Relaxed structures from a DFT study of the aqueous cleavage of the Si-Si bond of SiH(SiH3)F-SiH3 (a cluster model of silicon) by water; 3 further explicit waters

They can include metastable forms and fragments. Learned potentials proposed many of the starting structures.

The reactants' complex (1 F, 15 H, 4 O and 3 Si atoms, singlet), relaxed in B3LYP-D4 in a continuum of water:
23
pbc="F F F"
F -3.286 -0.319 1.146
Si -1.846 -0.269 0.304
Si -2.252 1.202 -1.484
Si -1.426 -2.504 -0.29
O 1.522 2.273 -0.201
O 2.692 1.203 2.035
O 2.217 -1.302 1.007
O 0.526 -0.141 -0.851
H -0.91 0.268 1.319
H -3.688 1.593 -1.519
H -1.439 2.439 -1.351
H -1.917 0.553 -2.778
H -1.056 -2.604 -1.725
H -0.319 -3.073 0.524
H -2.641 -3.333 -0.063
H 1.963 1.996 0.642
H 0.799 2.86 0.068
H 2.582 0.261 1.75
H 0.886 0.777 -0.702
H 1.601 -0.998 0.299
H 1.685 -1.889 1.566
H 3.649 1.339 2.098
H 0.659 -0.334 -1.791

The products' complex (1 F, 15 H, 4 O and 3 Si atoms, singlet), relaxed in B3LYP-D4 in a continuum of water:
23
pbc="F F F"
F 0.051 3.326 -1.503
Si -0.13 2.324 -0.221
Si -2.442 2.166 0.186
Si -0.454 -1.06 2.068
O 2.943 -0.449 -0.259
O -0.505 -1.062 -1.948
O 0.559 0.891 -0.583
O 1.752 -2.55 -1.602
H 0.674 2.935 0.86
H -2.683 1.678 1.567
H -3.056 1.219 -0.781
H -3.073 3.503 0.028
H -0.087 0.318 2.471
H -0.984 -1.787 3.25
H 0.74 -1.769 1.551
H 3.079 -0.64 0.681
H 2.142 0.125 -0.287
H -1.501 -1.011 1.02
H -1.244 -1.449 -1.453
H 1.647 -3.308 -1.007
H 0.081 0.18 -1.12
H 2.245 -1.874 -1.073
H 0.246 -1.704 -1.843

An intermediate (1 F, 15 H, 4 O and 3 Si atoms, singlet), relaxed in B3LYP-D4 in a continuum of water:
23
pbc="F F F"
F 1.128 -3.223 1.019
Si 0.084 -1.851 0.507
Si -0.545 -1.375 2.728
Si 2.038 -0.842 -0.337
O -0.977 -0.409 -0.099
O -0.844 0.524 -2.576
O -0.494 2.073 0.622
O -0.208 2.79 -1.735
H -0.732 -2.794 -0.309
H -0.176 -2.417 3.73
H -2.016 -1.151 2.852
H 0.099 -0.105 3.178
H 1.873 0.53 -0.893
H 3.068 -0.749 0.738
H 2.643 -1.674 -1.419
H 0.329 2.1 1.137
H -1.925 -0.57 0.034
H -0.884 0.071 -1.676
H -0.141 0.076 -3.073
H -0.883 3.449 -1.977
H -0.673 1.096 0.433
H -0.303 2.578 -0.69
H -0.463 1.871 -2.194

An intermediate (1 F, 15 H, 4 O and 3 Si atoms, singlet), relaxed in B3LYP-D4 in a continuum of water:
23
pbc="F F F"
F -0.048 -2.124 -1.147
Si -1.052 -1.918 0.147
Si -2.81 -0.56 -0.623
Si -0.543 1.919 1.516
O 1.163 0.031 -2.546
O 2.254 1.006 -0.466
O -0.182 -1.241 1.356
O 2.531 -1.015 1.009
H -1.415 -3.3 0.529
H -3.634 -1.351 -1.577
H -2.267 0.625 -1.333
H -3.668 -0.124 0.507
H -0.315 2.755 2.764
H -1.752 2.651 0.961
H 0.506 2.622 0.641
H 0.47 0.611 -2.901
H 0.695 -0.765 -2.23
H 1.586 1.586 -0.02
H 1.805 0.643 -1.328
H -0.317 -0.202 1.474
H 2.413 0.184 0.169
H 2.989 -0.828 1.845
H 1.592 -1.208 1.252

A reactant or product on its own (1 F, 5 H, 1 O and 2 Si atoms, singlet), relaxed in B3LYP-D4 in a continuum of water:
9
pbc="F F F"
O -1.059 -1.773 -0.102
Si -0.385 -0.457 -0.82
F 0.844 -0.96 -1.772
Si 0.518 1.087 0.702
H -0.625 -2.191 0.659
H -1.419 0.057 -1.741
H 1.553 0.417 1.531
H -0.561 1.604 1.582
H 1.134 2.217 -0.04
